Relaxed point defects in AlInSb2 (I-42d)

Each is one defect in a periodic cell, named by the atoms that it adds and removes. Nearby atoms may have rearranged, and its site needn't be the most stable one. Unless it was free, the lattice is the bulk crystal's, which may come from another functional.

One interstitial H atom (Al12HIn12Sb24, charge +1), loosely relaxed in r2SCAN:
49
Lattice="3.1852 -9.5557 -6.3295 3.1852 9.5557 -6.3295 9.5557 -3.1852 6.3295" pbc="T T T"
Al 6.339 -3.198 -9.527
Al 6.266 3.256 -9.432
In 9.858 -0.291 -9.16
Sb 4.751 -4.642 -7.919
Sb 4.733 1.712 -7.897
Sb 7.878 -1.77 -7.845
In 6.419 -6.324 -6.377
Al 9.531 -3.213 -6.302
In 6.336 0.032 -6.289
In 12.733 -0.001 -6.272
Al 9.495 3.197 -6.311
In 6.292 6.353 -6.332
Sb 4.379 -7.751 -4.96
Sb 8.066 -4.774 -4.703
Sb 14.423 -4.776 -4.743
Sb 4.615 -1.591 -4.74
Sb 10.984 -1.598 -4.733
Sb 8.072 1.598 -4.723
Sb 4.614 4.752 -4.738
H 5.253 -8.915 -3.964
Al 9.557 -6.374 -3.176
In 12.705 -3.19 -3.161
Al 3.145 -0.001 -3.176
Al 9.531 -0.005 -3.157
In 12.688 3.197 -3.159
Al 9.516 6.338 -3.189
In 6.337 -3.163 -3.15
In 6.347 3.185 -3.149
Sb 11.061 -11.253 -1.626
Sb 4.747 -4.89 -1.572
Sb 11.119 -4.909 -1.577
Sb 1.555 -1.456 -1.589
Sb 7.944 -1.462 -1.571
Sb 4.753 1.442 -1.591
Sb 11.119 1.459 -1.58
Sb 7.933 4.907 -1.573
Sb 7.986 -7.775 -1.519
Al 12.606 6.332 -0.093
Al 12.724 -6.358 -0.012
In 9.534 -3.185 0.005
Al 6.363 0.016 -0.009
Al 12.7 -0.004 -0.002
In 9.531 3.18 -0.005
Sb 4.91 -1.64 1.521
Sb 11.246 -7.914 1.591
Sb 7.806 -4.781 1.575
Sb 11.246 -1.591 1.584
Sb 7.814 1.591 1.582
In 9.532 -0.002 3.157

One interstitial H atom (Al12HIn12Sb24, charge -1), loosely relaxed in r2SCAN:
49
Lattice="3.1852 -9.5557 -6.3295 3.1852 9.5557 -6.3295 9.5557 -3.1852 6.3295" pbc="T T T"
In 9.485 -0.085 -9.441
Al 6.311 3.144 -9.445
Sb 7.76 -1.864 -8.078
Sb 4.758 -4.691 -7.881
Sb 4.622 1.906 -7.758
In 6.355 0.032 -6.494
Al 9.476 -3.093 -6.428
In 6.384 -6.374 -6.292
Al 3.2 -3.164 -6.329
In 12.72 0.011 -6.311
Sb 8.146 -4.759 -4.783
Sb 14.464 -4.733 -4.766
Sb 4.685 -1.555 -4.78
Sb 11.024 -1.632 -4.755
Sb 8.149 1.528 -4.823
Sb 4.984 4.773 -4.773
Sb 4.649 -7.966 -4.711
Al 2.913 5.926 -3.611
Al 9.576 -6.37 -3.188
In 6.413 -3.169 -3.22
Al 3.226 0.005 -3.175
Al 9.604 -0.007 -3.194
In 6.519 3.095 -3.156
In 12.822 -3.113 -3.104
Sb 7.961 -7.851 -1.622
Sb 4.833 -4.911 -1.649
Sb 11.173 -4.897 -1.601
Sb 1.627 -1.447 -1.592
Sb 7.983 -1.436 -1.6
Sb 4.805 1.482 -1.58
Sb 11.106 1.561 -1.614
Sb 7.93 4.975 -1.616
Sb 11.104 -11.306 -1.549
In 3.342 -3.115 -0.075
Al 6.404 -6.365 -0.031
In 9.592 -3.155 -0.024
Al 0.028 0.012 -0.005
Al 6.423 0.049 0
In 9.535 3.303 -0.031
Al 12.472 0.441 0.388
Sb 11.303 -7.965 1.573
Sb 7.861 -4.759 1.555
Sb 11.265 -1.588 1.639
Sb 4.962 -1.523 1.585
Sb 7.897 1.63 1.581
H 11.634 1.62 1.562
In 9.589 -6.352 3.138
Al 6.377 -3.183 3.13
In 9.518 -0.039 3.227

One interstitial H atom (Al12HIn12Sb24, atomic moments summing to 0.4 μB), relaxed in r2SCAN:
49
Lattice="3.1852 -9.5557 -6.3295 3.1852 9.5557 -6.3295 9.5557 -3.1852 6.3295" pbc="T T T"
Al 6.359 -3.164 -9.524
Al 6.275 3.255 -9.439
In 9.729 -0.203 -9.303
Sb 4.755 -4.605 -7.954
Sb 4.755 1.706 -7.881
Sb 7.929 -1.792 -7.838
In 6.38 -6.298 -6.386
Al 9.533 -3.232 -6.281
In 6.358 -0.013 -6.297
In 12.74 -0.017 -6.266
Al 9.528 3.168 -6.317
In 6.324 6.364 -6.328
Sb 4.25 -7.597 -5.082
Sb 8.07 -4.804 -4.69
Sb 14.441 -4.75 -4.747
Sb 4.612 -1.598 -4.727
Sb 10.988 -1.609 -4.715
Sb 8.069 1.589 -4.723
Sb 4.624 4.761 -4.734
H 5.404 -8.812 -4.086
Al 3.141 -0.008 -3.158
In 12.683 3.198 -3.164
Al 9.499 6.33 -3.193
Al 9.536 -6.409 -3.136
In 6.336 -3.187 -3.147
In 12.714 -3.193 -3.139
Al 9.532 -0.006 -3.149
In 6.343 3.172 -3.139
Sb 11.041 -11.269 -1.642
Sb 4.755 -4.913 -1.56
Sb 11.118 -4.921 -1.565
Sb 1.545 -1.459 -1.573
Sb 7.941 -1.469 -1.571
Sb 4.742 1.441 -1.565
Sb 11.125 1.454 -1.564
Sb 7.936 4.893 -1.562
Sb 7.983 -7.844 -1.508
Al 12.614 6.377 -0.096
Al 12.722 -6.377 0.002
In 9.525 -3.197 0.015
Al 6.356 -0.007 0.005
Al 12.711 -0.013 0.012
In 9.542 3.179 0.017
Sb 11.237 -7.921 1.611
Sb 7.793 -4.79 1.589
Sb 4.922 -1.652 1.552
Sb 11.243 -1.596 1.594
Sb 7.809 1.588 1.59
In 9.525 -0.002 3.175
